Relaxed point defects in BeSbLi (P4/nmm)

Each is one defect in a periodic cell, named by the atoms that it adds and removes. Nearby atoms may have rearranged, and its site needn't be the most stable one. Unless it was free, the lattice is the bulk crystal's, which may come from another functional.

One interstitial H atom (Be16HLi16Sb16, charge +1), loosely relaxed in r2SCAN:
49
Lattice="0 8.1083 -6.6119 8.1083 0 -6.6119 -8.1083 0 -6.6119" pbc="T T T"
Li -1.025 6.874 -17.49
Li 0.988 5.07 -15.454
Sb 2.996 7.118 -14.83
Sb -1.027 7.059 -14.695
Sb -5.145 7.153 -14.649
Be 0.828 3.082 -13.26
Be 3.055 5.127 -13.259
Be 5.038 7.067 -13.317
Be -1.001 4.997 -13.195
Be -3.056 7.119 -13.169
Be 1.055 7.1 -13.213
H 2.538 1.003 -11.851
Sb 0.627 1.021 -11.687
Sb -3.066 5.048 -11.702
Sb 1.065 5.054 -11.698
Sb 5.047 5.111 -11.703
Li 3.099 3.024 -11.093
Li -0.919 6.993 -11.116
Li -5.062 7.108 -11.106
Li -4.969 2.989 -10.956
Li -1.06 3.26 -10.888
Li 3.112 7.145 -10.941
Li -2.988 0.989 -8.861
Li 0.902 1.02 -8.794
Li 5.009 1.003 -8.826
Li -3.161 5.019 -8.836
Li 1.012 5.035 -8.835
Li 4.965 5.143 -8.829
Sb 7.013 3.093 -8.26
Sb -1.085 7.02 -8.285
Sb 3.011 3.01 -8.213
Sb -1.047 3.069 -8.099
Sb -5.122 2.987 -8.05
Be 7.04 0.984 -6.956
Be 3.081 1.004 -6.681
Be 5.04 3.074 -6.68
Be 3.055 5.006 -6.654
Be -0.883 1.027 -6.625
Be 1.031 3.033 -6.633
Be -1.006 5.126 -6.595
Be 0.8 7.055 -6.643
Be -4.766 1.023 -6.54
Be -3.048 3.023 -6.542
Sb 5.244 1.003 -5.156
Sb 1.124 1.017 -5.069
Sb 1.056 5.06 -5.1
Sb -2.824 1.011 -5.003
Li -0.933 3.14 -4.472
Li 0.975 1.028 -2.22

One interstitial H atom (Be16HLi16Sb16, charge -1), loosely relaxed in r2SCAN:
49
Lattice="0 8.1083 -6.6119 8.1083 0 -6.6119 -8.1083 0 -6.6119" pbc="T T T"
Li -1.096 7.002 -17.628
Li 0.939 5.031 -15.378
Sb 3.029 7.164 -14.877
Sb -5.047 7.019 -14.754
Sb -1.022 7.089 -14.785
Sb -1.083 3.058 -14.747
Be 3.026 5.151 -13.405
Be 1.061 7.174 -13.294
Be 5.057 7.153 -13.323
Be -3.042 3.019 -13.182
Be -5.082 5.062 -13.187
Be -1.107 5.072 -13.225
Be -3.04 6.996 -13.229
Be 1.605 3.094 -12.896
H 2.843 2.846 -12.197
Sb 5.059 5.05 -11.861
Sb 0.901 0.893 -11.815
Sb 1 5.135 -11.758
Sb -3.074 5.031 -11.63
Li -5.122 2.98 -11.179
Li -0.93 2.988 -11.218
Li -5.115 7.167 -11.212
Li -1.052 7.052 -11.107
Li 3.062 6.989 -10.957
Li 3.25 3.172 -10.661
Li 0.994 0.994 -8.984
Li 5.07 1.108 -8.888
Li 5.015 5.009 -8.896
Li 1.116 5.059 -8.892
Li -3.085 0.938 -8.763
Li -3.019 5.098 -8.799
Sb -0.943 3.029 -8.273
Sb -5.021 3.087 -8.328
Sb -1.039 7.066 -8.253
Sb 2.989 2.982 -8.005
Be -2.952 3.027 -6.799
Be 6.95 0.957 -6.698
Be -0.93 1.066 -6.685
Be -0.953 5.051 -6.714
Be 0.964 6.948 -6.703
Be 2.96 0.906 -6.563
Be 0.909 2.957 -6.567
Be -5.016 1.621 -6.281
Sb -2.974 0.998 -5.151
Sb 5.02 0.957 -5.067
Sb 0.964 5.015 -5.073
Sb 0.965 0.963 -5.017
Li -1.105 3.05 -4.339
Li 1.069 1.064 -1.838

One interstitial H atom (Be16HLi16Sb16, atomic moments summing to 0.5 μB), loosely relaxed in r2SCAN:
49
Lattice="0 8.1083 -6.6119 8.1083 0 -6.6119 -8.1083 0 -6.6119" pbc="T T T"
Li -1.081 6.937 -17.519
Li 0.982 5.052 -15.436
Sb 2.973 7.114 -14.873
Sb -1.004 7.062 -14.699
Sb -5.147 7.149 -14.606
Be 3.058 5.148 -13.262
Be 4.975 7.065 -13.323
Be 0.79 3.04 -13.217
Be -1.004 5.003 -13.188
Be 1.078 7.135 -13.206
Be -2.991 7.156 -13.159
Sb -3.075 5.069 -11.699
Sb 1.063 5.062 -11.699
Sb 5.035 5.093 -11.697
Sb 0.549 1.038 -11.646
Li 3.002 2.799 -11.254
Li -5.168 7.346 -11.278
Li -0.864 6.983 -11.073
Li -4.974 3.031 -10.903
Li -1.13 3.196 -10.911
Li 3.087 7.104 -10.888
Li -2.964 0.977 -8.895
Li 0.895 1.026 -8.851
Li 5 0.997 -8.8
Li -3.172 5.007 -8.827
Li 0.987 5.038 -8.832
Li 4.94 5.149 -8.815
Sb 2.99 3.01 -8.253
Sb 6.995 3.086 -8.234
Sb -1.098 7.031 -8.247
Sb -1.035 3.057 -8.095
Sb -5.115 2.98 -8.013
Be 6.966 0.988 -6.84
Be 3.02 0.995 -6.697
Be 4.984 3.074 -6.684
Be 3.047 4.976 -6.653
Be -4.482 1.017 -6.586
Be -0.781 1.017 -6.59
Be 1.054 3.013 -6.628
Be -1.006 5.117 -6.579
Be 0.766 7.101 -6.585
Be -2.991 2.991 -6.525
H -5.333 1.019 -5.51
Sb 5.068 1 -5.184
Sb 1.054 5.056 -5.091
Sb -2.666 1.003 -4.975
Sb 1.16 1.027 -5.032
Li -0.897 3.158 -4.444
Li 0.963 1.027 -2.117
